Relaxed structures: P63/m Si3N4(0001) on F-43m GaP(111)B

1 cell of Si3N4(0001) on 4 of GaP(111)B, with [1-210] along [10-1]; the film is strained by +1.2% and +1.2% in the plane and −0.3% along its normal. The learned potential PET-MAD placed the film on the substrate, for up to three pairs of terminations. DFT then relaxed up to 6 Å on each side of the interface, with the rest of the substrate held and the rest of the film rigid, and the same atoms of each slab alone.

The interface (32 Ga, 52 N, 32 P and 39 Si atoms), relaxed in r2SCAN+rVV10:
155
Lattice="7.6854 0 0 -3.8427 6.6558 0 0 0 56" pbc="T T F"
Ga 1.921 1.27 6.984
Ga 0.139 4.359 6.981
Ga 3.709 4.362 6.981
P -0.211 2.099 7.083
P 4.053 2.099 7.083
P 1.922 5.79 7.085
P -1.918 5.549 7.152
Ga -0.006 2.216 9.475
Ga 3.852 2.216 9.475
Ga 1.924 5.557 9.476
Ga -1.919 5.549 9.563
P 3.851 0.005 10.301
P 7.681 0.006 10.301
P 1.923 3.329 10.289
P 5.765 3.322 10.301
Ga 0 0 12.644
Ga 3.843 0 12.644
Ga -1.921 3.328 12.644
Ga 1.921 3.328 12.644
P 1.921 1.109 13.429
P 5.764 1.109 13.429
P 0 4.437 13.429
P 3.843 4.437 13.429
Ga 1.921 1.109 15.782
Ga 5.764 1.109 15.782
Ga 0 4.437 15.782
Ga 3.843 4.437 15.782
P 0 2.219 16.566
P 3.843 2.219 16.566
P -1.921 5.546 16.566
P 1.921 5.546 16.566
Ga 0 2.219 18.92
Ga 3.843 2.219 18.92
Ga -1.921 5.546 18.92
Ga 1.921 5.546 18.92
P 0 0 19.704
P 3.843 0 19.704
P -1.921 3.328 19.704
P 1.921 3.328 19.704
Ga 0 0 22.057
Ga 3.843 0 22.057
Ga -1.921 3.328 22.057
Ga 1.921 3.328 22.057
P 1.921 1.109 22.842
P 5.764 1.109 22.842
P 0 4.437 22.842
P 3.843 4.437 22.842
Ga 1.946 1.096 25.207
Ga 5.763 1.109 25.15
Ga -0.025 4.42 25.207
Ga 3.84 4.465 25.207
P -0.007 2.17 25.949
P 3.886 2.237 25.948
P 1.882 5.574 25.948
P -1.923 5.546 26.059
Ga 0.013 2.038 28.29
Ga 3.987 2.319 28.289
Ga 1.758 5.619 28.289
Ga -1.924 5.545 28.451
P 1.919 3.325 28.731
P 3.741 0.18 29.195
P -1.717 3.321 29.195
P 3.732 6.477 29.196
Ga 1.919 3.33 30.956
Si 4.303 0.14 31.428
Si 7.327 0.329 31.429
N 5.76 1.108 31.388
Si 5.652 2.854 31.428
N 0.934 1.411 31.521
N 4.069 3.434 31.522
N 0.752 5.135 31.522
N 3.341 0.718 32.846
N -1.052 3.398 32.847
N 3.465 5.862 32.847
Si 1.796 1.526 32.953
N 1.918 3.326 32.971
Si 3.539 4.121 32.955
Si 0.419 4.332 32.954
Si 7.193 0.105 34.347
Si 4.176 0.37 34.346
N 5.761 1.108 34.338
Si 5.914 2.85 34.347
N 0.935 1.095 34.4
N 4.343 3.591 34.401
N 0.478 5.294 34.401
N 3.331 0.88 35.799
Si 1.74 1.596 35.835
N -0.907 3.327 35.8
N 1.919 3.327 35.836
Si 3.507 4.038 35.836
Si 0.509 4.347 35.835
N 3.332 5.774 35.801
Si 7.162 0.066 37.265
Si 4.16 0.419 37.262
N 0.891 1.088 37.263
N 5.762 1.108 37.263
Si 5.964 2.841 37.263
N 4.372 3.559 37.265
N 0.493 5.337 37.263
N 3.309 0.88 38.709
Si 1.715 1.595 38.71
N -0.896 3.347 38.71
N 1.919 3.327 38.71
Si 3.521 4.018 38.712
Si 0.52 4.369 38.71
N 3.346 5.755 38.712
Si 7.162 0.066 40.159
Si 4.16 0.419 40.156
N 0.891 1.088 40.157
N 5.762 1.108 40.157
Si 5.964 2.841 40.157
N 4.372 3.559 40.159
N 0.493 5.337 40.157
N 3.309 0.88 41.603
Si 1.715 1.595 41.604
N -0.896 3.347 41.605
N 1.919 3.327 41.604
Si 3.521 4.018 41.606
Si 0.52 4.369 41.604
N 3.346 5.755 41.606
Si 4.16 0.419 43.05
Si 7.162 0.066 43.053
N 0.891 1.088 43.051
N 5.762 1.108 43.051
Si 5.964 2.841 43.051
N 4.372 3.559 43.053
N 0.493 5.337 43.051
N 3.317 0.89 44.486
Si 1.718 1.6 44.5
N -0.892 3.332 44.487
N 1.919 3.329 44.496
Si 3.516 4.019 44.502
Si 0.521 4.364 44.5
N 3.33 5.758 44.488
Si 7.19 0.079 45.907
Si 4.155 0.386 45.904
Si 5.937 2.859 45.905
N 0.934 1.075 45.954
N 5.762 1.107 45.971
N 4.363 3.602 45.955
N 0.457 5.306 45.952
N 3.373 0.938 47.374
N -0.879 3.257 47.376
N 1.919 3.329 47.423
N 3.257 5.782 47.377
Si 1.735 1.605 47.472
Si 3.505 4.031 47.474
Si 0.515 4.347 47.471
Si 4.326 0.219 48.585
Si 7.245 0.31 48.588
Si 5.71 2.797 48.591
N 0.912 1.119 48.852
N 4.336 3.568 48.858
N 0.501 5.3 48.855
N 5.759 1.108 49.044

The strained slab of P63/m Si3N4(0001) alone (52 N and 39 Si atoms), relaxed in r2SCAN+rVV10:
91
Lattice="7.6854 0 0 -3.8427 6.6558 0 0 0 32" pbc="T T F"
N 5.762 1.108 7.089
N 0.908 1.112 7.297
N 4.342 3.559 7.298
N 0.506 5.309 7.297
Si 4.319 0.234 7.542
Si 7.24 0.296 7.543
Si 5.726 2.794 7.543
Si 1.734 1.599 8.679
N 1.919 3.327 8.721
Si 3.509 4.03 8.68
Si 0.515 4.351 8.679
N 3.368 0.928 8.771
N -0.883 3.271 8.772
N 3.272 5.781 8.772
Si 7.187 0.08 10.241
Si 4.159 0.388 10.24
N 0.931 1.076 10.198
N 5.762 1.108 10.182
Si 5.94 2.857 10.241
N 4.363 3.597 10.199
N 0.463 5.308 10.198
Si 1.718 1.598 11.649
Si 0.522 4.366 11.649
N 3.318 0.889 11.665
N -0.892 3.335 11.665
N 1.919 3.327 11.659
Si 3.518 4.018 11.651
N 3.333 5.758 11.666
Si 7.163 0.066 13.107
Si 4.161 0.419 13.104
N 0.892 1.088 13.105
N 5.763 1.108 13.105
Si 5.965 2.841 13.105
N 4.373 3.559 13.107
N 0.494 5.337 13.105
N 3.31 0.88 14.551
Si 1.716 1.595 14.552
N -0.895 3.347 14.553
N 1.92 3.327 14.553
Si 3.522 4.018 14.554
Si 0.521 4.369 14.552
N 3.347 5.755 14.554
Si 7.163 0.066 16.001
Si 4.161 0.419 15.998
N 0.892 1.088 15.999
N 5.763 1.108 15.999
Si 5.965 2.841 15.999
N 4.373 3.559 16.001
N 0.494 5.337 15.999
N 3.31 0.88 17.445
Si 1.716 1.595 17.446
N -0.895 3.347 17.447
N 1.92 3.327 17.447
Si 3.522 4.018 17.448
Si 0.521 4.369 17.446
N 3.347 5.755 17.448
Si 7.163 0.066 18.895
Si 4.161 0.419 18.892
N 0.892 1.088 18.893
N 5.763 1.108 18.893
Si 5.965 2.841 18.893
N 4.373 3.559 18.895
N 0.494 5.337 18.893
N 3.318 0.89 20.328
Si 1.719 1.6 20.343
N -0.891 3.332 20.329
N 1.92 3.329 20.338
Si 3.517 4.019 20.344
Si 0.522 4.364 20.342
N 3.331 5.758 20.331
Si 7.191 0.079 21.749
Si 4.156 0.386 21.747
Si 5.938 2.859 21.747
N 0.935 1.075 21.796
N 5.763 1.107 21.813
N 4.364 3.602 21.797
N 0.458 5.306 21.794
N 3.374 0.938 23.217
N -0.878 3.257 23.218
N 3.258 5.782 23.219
Si 1.736 1.605 23.314
N 1.92 3.329 23.265
Si 3.506 4.031 23.316
Si 0.516 4.347 23.313
Si 4.327 0.219 24.427
Si 7.246 0.31 24.431
Si 5.712 2.797 24.433
N 0.913 1.119 24.694
N 4.337 3.568 24.7
N 0.502 5.3 24.697
N 5.76 1.108 24.886

The interface (32 Ga, 52 N, 32 P and 39 Si atoms), relaxed in r2SCAN+rVV10:
155
Lattice="7.6854 0 0 -3.8427 6.6558 0 0 0 57.6" pbc="T T F"
P 3.844 4.443 7.043
Ga 3.846 2.469 8.558
Ga -2.137 5.426 8.564
Ga 2.137 5.429 8.562
P 3.84 0.002 9.028
Ga 0.003 2.227 9.357
P 1.94 3.34 9.652
P 5.75 3.339 9.655
P 3.843 6.647 9.652
Ga 3.841 0.005 11.577
Ga -0.001 0.017 11.988
Ga -1.903 3.321 11.99
Ga 1.908 3.322 11.989
P 1.972 1.081 12.648
P 5.71 1.078 12.647
P 0.001 4.501 12.647
P 3.844 4.438 12.693
Ga 1.921 1.109 15.013
Ga 5.764 1.109 15.013
Ga 0 4.437 15.013
Ga 3.843 4.437 15.013
P 0 2.219 15.797
P 3.843 2.219 15.797
P -1.921 5.546 15.797
P 1.921 5.546 15.797
Ga 0 2.219 18.151
Ga 3.843 2.219 18.151
Ga -1.921 5.546 18.151
Ga 1.921 5.546 18.151
P 0 0 18.935
P 3.843 0 18.935
P -1.921 3.328 18.935
P 1.921 3.328 18.935
Ga 0 0 21.288
Ga 3.843 0 21.288
Ga -1.921 3.328 21.288
Ga 1.921 3.328 21.288
P 1.921 1.109 22.073
P 5.764 1.109 22.073
P 0 4.437 22.073
P 3.843 4.437 22.073
Ga 1.921 1.109 24.426
Ga 5.764 1.109 24.426
Ga 0 4.437 24.426
Ga 3.843 4.437 24.426
P 0 2.219 25.21
P 3.843 2.219 25.21
P -1.921 5.546 25.21
P 1.921 5.546 25.21
Ga -0.096 2.228 27.533
Ga 1.907 5.597 27.549
Ga 3.954 2.179 27.618
Ga -1.897 5.422 27.587
P 1.909 3.319 28.042
P 0.044 0.003 28.224
P -0.041 6.592 28.463
P -1.873 3.286 28.657
Ga 2.114 3.369 30.26
Ga -0.001 0.119 30.519
Ga -0.17 6.601 30.855
P 1.89 1.388 31.346
P 3.724 4.56 31.29
P 5.699 0.889 31.491
Ga -1.661 3.198 31.565
N 1.927 1.865 32.998
Si 0.432 2.832 33.022
Si -0.495 5.484 33.012
N 6.106 0.231 33.051
N -1.835 4.452 33.106
N 0.937 4.485 33.062
Si 2.513 5.146 33.078
N 4.593 2.265 34.296
Si 2.991 1.54 34.374
Si 4.903 3.994 34.445
N -0.565 6.493 34.44
Si 6.007 1.243 34.464
N -0.309 2.3 34.521
N 3.324 4.732 34.525
N 6.051 0.273 35.908
N 2.187 2.031 35.854
Si 0.595 2.764 35.913
N -1.991 4.495 35.92
N 0.821 4.492 35.903
Si 2.417 5.192 35.927
Si -0.582 5.527 35.898
Si 3.04 1.588 37.324
N 4.644 2.282 37.315
N -0.617 6.507 37.339
Si 6.045 1.242 37.351
N -0.219 2.256 37.361
Si 4.857 4.014 37.351
N 3.263 4.728 37.362
N 6.079 0.274 38.796
N 2.199 2.053 38.793
Si 0.606 2.767 38.796
N -2.006 4.522 38.793
N 0.809 4.501 38.794
Si 2.41 5.192 38.794
Si -0.589 5.544 38.792
Si 6.051 1.241 40.242
Si 3.05 1.593 40.24
N -0.218 2.261 40.242
N 4.652 2.282 40.241
Si 4.855 4.015 40.24
N 3.261 4.731 40.241
N -0.615 6.511 40.24
N 6.079 0.274 41.69
N 2.199 2.053 41.687
Si 0.606 2.767 41.69
N -2.006 4.522 41.687
N 0.809 4.501 41.688
Si 2.41 5.192 41.688
Si -0.589 5.544 41.686
Si 6.051 1.241 43.136
Si 3.05 1.593 43.134
N -0.218 2.261 43.136
N 4.652 2.282 43.135
Si 4.855 4.015 43.134
N 3.261 4.731 43.135
N -0.615 6.511 43.134
N 6.079 0.274 44.584
N 2.199 2.053 44.581
Si 0.606 2.767 44.584
N -2.006 4.522 44.581
N 0.809 4.501 44.582
Si 2.41 5.192 44.582
Si -0.589 5.544 44.58
Si 6.049 1.245 46.033
Si 3.055 1.593 46.031
N -0.223 2.276 46.019
N 4.653 2.283 46.027
Si 4.851 4.012 46.03
N 3.251 4.719 46.017
N -0.602 6.509 46.016
Si 0.631 2.749 47.438
Si 2.413 5.224 47.436
Si -0.62 5.531 47.435
N 6.111 0.303 47.485
N 2.208 2.01 47.484
N -2.051 4.538 47.482
N 0.808 4.501 47.502
N -0.239 2.351 48.908
N 3.192 4.671 48.906
N -0.533 6.484 48.905
Si 6.054 1.261 49.004
Si 3.068 1.581 49.003
N 4.653 2.284 48.953
Si 4.833 4.009 49.002
Si 0.859 2.817 50.119
Si -0.679 5.3 50.116
Si 2.246 5.39 50.122
N 6.069 0.31 50.388
N 2.236 2.05 50.383
N -2.035 4.497 50.385
N 0.807 4.504 50.575
